Relaxed structures: P42/mmc PtS(101) on I-42d CuBS2(110)

4 cells of PtS(101) on 3 of CuBS2(110), with [010] along [1-10]; the film is strained by +1.2% and −4.0% in the plane and +2.6% along its normal. The learned potential PET-MAD placed the film on the substrate, for up to three pairs of terminations. DFT then relaxed up to 6 Å on each side of the interface, with the rest of the substrate held and the rest of the film rigid, and the same atoms of each slab alone.

The interface (33 B, 33 Cu, 64 Pt and 130 S atoms), relaxed in r2SCAN+rVV10:
260
Lattice="4.3286 5.5453 0 -12.8204 5.5453 0 0 0 57.6" pbc="T T F"
S -11.05 6.143 7.207
S -5.333 6.143 7.207
S 0.383 6.143 7.207
S -7.014 3.591 7.832
S -1.297 3.591 7.832
S -8.401 9.137 7.832
Cu -3.304 2.559 7.995
Cu -10.408 8.105 7.995
Cu -4.691 8.105 7.995
B -12.401 5.457 8.137
B -6.685 5.457 8.137
B -0.969 5.457 8.137
S -0.821 0.784 9.234
Cu -10.167 5.575 9.235
Cu -4.451 5.575 9.235
Cu 1.266 5.575 9.235
S -7.925 6.33 9.234
S -2.209 6.33 9.234
B -0.667 2.723 9.43
B -7.771 8.269 9.43
B -2.055 8.269 9.43
S -4.555 3.326 9.654
S 1.162 3.326 9.654
S -5.942 8.872 9.654
S -7.405 3.298 11.006
S -1.689 3.298 11.006
S -8.793 8.843 11.006
B -3.548 2.778 11.204
B 2.168 2.778 11.204
Cu -7.101 5.52 11.206
Cu -1.385 5.52 11.206
B -4.936 8.323 11.204
Cu -8.489 11.065 11.206
S -10.733 6.385 11.358
S -5.016 6.385 11.358
S 0.7 6.385 11.358
S -4.326 3.612 12.766
S 1.391 3.612 12.766
S -5.713 9.158 12.766
Cu -6.41 2.773 12.952
Cu -0.694 2.773 12.952
B -9.962 5.545 12.952
B -4.246 5.545 12.952
B 1.47 5.545 12.952
Cu -7.798 8.318 12.952
S -1.002 0.547 13.137
S -8.107 6.092 13.137
S -2.39 6.092 13.137
S -10.965 6.092 14.524
S -5.248 6.092 14.524
S 0.468 6.092 14.524
B 0 0 14.71
Cu -3.552 2.773 14.71
Cu 2.164 2.773 14.71
B -7.104 5.545 14.71
B -1.388 5.545 14.71
Cu -4.94 8.318 14.71
S -7.184 3.612 14.896
S -1.468 3.612 14.896
S -8.572 9.158 14.896
S -0.774 0.84 16.283
S -7.878 6.385 16.283
S -2.161 6.385 16.283
B -6.41 2.773 16.469
B -0.694 2.773 16.469
Cu -9.962 5.545 16.469
Cu -4.246 5.545 16.469
Cu 1.47 5.545 16.469
B -7.798 8.318 16.469
S -4.554 3.319 16.655
S 1.162 3.319 16.655
S -5.942 8.865 16.655
S -7.413 3.319 18.042
S -1.696 3.319 18.042
S -8.8 8.865 18.042
Cu 0 0 18.228
B -3.552 2.773 18.228
B 2.164 2.773 18.228
Cu -7.104 5.545 18.228
Cu -1.388 5.545 18.228
B -4.94 8.318 18.228
S -10.736 6.385 18.414
S -5.019 6.385 18.414
S 0.697 6.385 18.414
S -4.326 3.612 19.801
S 1.391 3.612 19.801
S -5.713 9.158 19.801
Cu -6.41 2.773 19.986
Cu -0.694 2.773 19.986
B -9.962 5.545 19.986
B -4.246 5.545 19.986
B 1.47 5.545 19.986
Cu -7.798 8.318 19.986
S -1.002 0.547 20.172
S -8.107 6.092 20.172
S -2.39 6.092 20.172
S -11.024 6.129 21.493
S -5.176 6.005 21.585
Cu -4.818 8.227 21.587
B -7.034 5.493 21.682
B 4.289 5.529 21.741
S 0.454 6.107 21.658
Cu 2.049 2.795 21.826
B -1.422 5.548 21.816
S -8.678 9.146 21.84
Cu -3.587 2.822 21.87
S -7.124 3.567 21.938
S -1.463 3.609 21.997
Cu -9.912 5.47 23.224
S -7.836 6.314 23.179
B -7.865 8.24 23.323
S -6.031 8.83 23.349
S -0.727 0.822 23.373
S -2.189 6.398 23.491
B -6.474 2.807 23.607
B -0.615 2.779 23.581
Cu 1.458 5.61 23.744
S 1.217 3.304 23.873
S -4.591 3.492 23.907
Cu -4.375 5.86 24.403
B -5.065 8.017 24.634
B -3.358 2.554 24.974
S -8.676 8.647 24.983
S -3.385 8.775 25.061
Cu -8.256 10.879 25.104
S -1.614 3.257 25.192
B -10.449 7.883 25.229
S -10.352 6.021 25.287
Cu -7.848 5.538 25.387
Cu -1.129 5.456 25.476
S 0.827 6.491 25.783
S -5.972 6.942 25.797
S -3.477 6.295 27.095
S 1.844 2.585 27.175
S -5.725 3.679 27.207
S 3.975 5.31 27.252
Pt 0.102 3.837 27.916
Pt 2.103 6.394 27.934
Pt -5.207 7.56 27.884
Pt -7.334 5.082 27.96
Pt -3.699 4.26 28.124
Pt -1.597 7.084 28.131
Pt -8.928 8.693 28.131
Pt -11.114 5.921 28.15
S -8.978 6.471 28.798
S -6.787 9.192 28.771
S -3.856 2.132 28.897
S -1.634 4.928 28.873
S 0.611 3.393 30.124
S 2.756 6.164 30.123
S -6.881 4.772 30.189
S -4.697 7.552 30.154
Pt 0.532 1.219 30.915
Pt 2.689 4.002 30.942
Pt -4.8 5.386 31
Pt -8.544 6.092 31.035
Pt -2.636 8.156 31.004
Pt -6.371 8.855 31.02
Pt -3.257 1.875 31.071
Pt -1.072 4.66 31.059
S -4.918 3.238 31.89
S -2.751 6.007 31.887
S -10.249 7.407 31.86
S -8.08 10.178 31.858
S -2.8 1.605 33.301
S -0.635 4.378 33.301
S -8.128 5.764 33.301
S -5.963 8.537 33.301
Pt -0.742 2.229 34.14
Pt -4.486 2.926 34.141
Pt -8.234 3.615 34.14
Pt 1.422 5.002 34.14
Pt -2.322 5.699 34.141
Pt -6.07 6.388 34.14
Pt -9.814 7.085 34.141
Pt -7.65 9.858 34.141
S 1.315 2.856 34.981
S -6.177 4.242 34.981
S 3.479 5.629 34.981
S -4.013 7.015 34.981
S -4.099 2.62 36.403
S -1.935 5.392 36.403
S -9.427 6.779 36.403
S -7.263 9.551 36.403
Pt 1.707 2.554 37.244
Pt -2.041 3.243 37.243
Pt -5.785 3.941 37.244
Pt -9.534 4.63 37.243
Pt 3.871 5.327 37.244
Pt 0.123 6.016 37.243
Pt -3.621 6.713 37.244
Pt -7.369 7.402 37.243
S -2.148 1.098 38.084
S 0.016 3.87 38.084
S -7.476 5.257 38.084
S -5.312 8.029 38.084
S -5.399 3.634 39.506
S -3.234 6.407 39.506
S -10.727 7.793 39.506
S -8.562 10.566 39.506
Pt -1.757 0.796 40.347
Pt 0.407 3.569 40.347
Pt -3.341 4.258 40.346
Pt -7.085 4.955 40.347
Pt -10.833 5.644 40.346
Pt -1.177 7.03 40.346
Pt -4.921 7.728 40.347
Pt -8.669 8.416 40.346
S -3.448 2.112 41.187
S -1.284 4.885 41.187
S -8.776 6.271 41.187
S -6.612 9.044 41.187
S 0.794 3.262 42.609
S -6.698 4.648 42.609
S 2.959 6.035 42.609
S -4.534 7.421 42.609
Pt 0.688 1.113 43.449
Pt -3.056 1.81 43.449
Pt 2.852 3.885 43.449
Pt -0.892 4.583 43.449
Pt -4.64 5.272 43.449
Pt -8.384 5.969 43.449
Pt -2.476 8.044 43.449
Pt -6.22 8.742 43.449
S -4.747 3.126 44.289
S -2.583 5.899 44.289
S -10.075 7.285 44.289
S -7.911 10.058 44.289
S -2.631 1.486 45.697
S -0.467 4.259 45.697
S -7.959 5.645 45.697
S -5.795 8.418 45.697
Pt -4.312 2.801 46.536
Pt -2.148 5.574 46.536
Pt -9.64 6.96 46.536
Pt -7.476 9.733 46.536
Pt -0.579 2.114 46.559
Pt -8.072 3.501 46.559
Pt 1.585 4.887 46.559
Pt -5.907 6.273 46.559
S 1.493 2.729 47.364
S -6 4.115 47.364
S 3.657 5.502 47.364
S -3.835 6.888 47.364
S -3.875 2.475 48.794
S -1.711 5.248 48.794
S -9.203 6.634 48.794
S -7.039 9.407 48.794
Pt 1.891 2.434 49.55
Pt -1.788 3.076 49.575
Pt -5.601 3.821 49.55
Pt -9.28 4.462 49.575
Pt 4.055 5.207 49.55
Pt 0.376 5.849 49.575
Pt -3.437 6.593 49.55
Pt -7.116 7.235 49.575
S -1.9 0.933 50.459
S 0.264 3.705 50.459
S -7.228 5.092 50.459
S -5.064 7.865 50.459

The strained slab of P42/mmc PtS(101) alone (64 Pt and 64 S atoms), relaxed in r2SCAN+rVV10:
128
Lattice="4.3286 5.5453 0 -12.8204 5.5453 0 0 0 38.4" pbc="T T F"
S 1.868 2.413 7.55
S -5.624 3.8 7.55
S 4.033 5.186 7.55
S -3.46 6.572 7.55
Pt -1.912 0.904 8.444
Pt 0.25 3.674 8.444
Pt -7.241 5.062 8.444
Pt -5.077 7.835 8.444
Pt -3.578 4.434 8.451
Pt -11.071 5.82 8.451
Pt -1.414 7.207 8.452
Pt -8.906 8.593 8.451
S -3.646 2.256 9.198
S -1.482 5.029 9.198
S -8.974 6.415 9.198
S -6.81 9.188 9.198
S 0.633 3.378 10.611
S -6.859 4.764 10.611
S 2.797 6.15 10.611
S -4.695 7.537 10.611
Pt 0.553 1.209 11.383
Pt -3.204 1.911 11.447
Pt 2.717 3.982 11.383
Pt -1.04 4.683 11.447
Pt -4.775 5.368 11.383
Pt -8.532 6.069 11.447
Pt -2.611 8.141 11.383
Pt -6.368 8.842 11.447
S -4.891 3.228 12.281
S -2.727 6.001 12.281
S -10.219 7.387 12.281
S -8.055 10.16 12.281
S -2.792 1.586 13.707
S -0.628 4.359 13.707
S -8.12 5.745 13.707
S -5.956 8.518 13.707
Pt -0.735 2.21 14.546
Pt -4.479 2.907 14.547
Pt -8.227 3.596 14.546
Pt 1.43 4.982 14.546
Pt -2.314 5.68 14.547
Pt -6.063 6.369 14.546
Pt -9.807 7.066 14.547
Pt -7.643 9.839 14.547
S 1.323 2.837 15.387
S -6.17 4.223 15.387
S 3.487 5.609 15.387
S -4.005 6.996 15.387
S -4.092 2.6 16.809
S -1.927 5.373 16.809
S -9.42 6.759 16.809
S -7.255 9.532 16.809
Pt 1.714 2.535 17.65
Pt -2.034 3.224 17.649
Pt -5.778 3.921 17.65
Pt -9.526 4.61 17.649
Pt 3.878 5.308 17.65
Pt 0.13 5.997 17.649
Pt -3.614 6.694 17.65
Pt -7.362 7.383 17.649
S -2.141 1.079 18.49
S 0.023 3.851 18.49
S -7.469 5.237 18.49
S -5.305 8.01 18.49
S -5.391 3.615 19.912
S -3.227 6.387 19.912
S -10.719 7.774 19.912
S -8.555 10.546 19.912
Pt -1.75 0.777 20.753
Pt 0.415 3.549 20.753
Pt -3.333 4.238 20.752
Pt -7.078 4.936 20.753
Pt -10.826 5.625 20.752
Pt -1.169 7.011 20.752
Pt -4.913 7.708 20.753
Pt -8.662 8.397 20.752
S -3.441 2.093 21.593
S -1.276 4.865 21.593
S -8.768 6.252 21.593
S -6.604 9.024 21.593
S 0.802 3.243 23.015
S -6.691 4.629 23.015
S 2.966 6.015 23.015
S -4.526 7.402 23.015
Pt 0.695 1.093 23.855
Pt -3.049 1.791 23.855
Pt 2.86 3.866 23.855
Pt -0.885 4.564 23.855
Pt -4.633 5.253 23.855
Pt -8.377 5.95 23.855
Pt -2.469 8.025 23.855
Pt -6.213 8.723 23.855
S -4.74 3.107 24.695
S -2.576 5.88 24.695
S -10.068 7.266 24.695
S -7.904 10.039 24.695
S -2.624 1.467 26.104
S -0.46 4.239 26.104
S -7.952 5.626 26.104
S -5.788 8.398 26.104
Pt -4.305 2.782 26.942
Pt -2.141 5.555 26.942
Pt -9.633 6.941 26.942
Pt -7.469 9.714 26.942
Pt -0.572 2.095 26.965
Pt 1.593 4.868 26.965
Pt -5.9 6.254 26.965
Pt -3.736 9.027 26.965
S 1.5 2.71 27.77
S -5.992 4.096 27.77
S 3.664 5.482 27.77
S -3.828 6.869 27.77
S -3.868 2.456 29.201
S -1.704 5.228 29.201
S -9.196 6.615 29.201
S -7.032 9.387 29.201
Pt -1.781 3.057 29.981
Pt -5.594 3.801 29.956
Pt -9.273 4.443 29.981
Pt 0.384 5.829 29.981
Pt -3.43 6.574 29.956
Pt -7.109 7.216 29.981
Pt -10.922 7.96 29.956
Pt -8.758 10.733 29.956
S -1.893 0.913 30.865
S 0.271 3.686 30.865
S -7.221 5.072 30.865
S -5.057 7.845 30.865
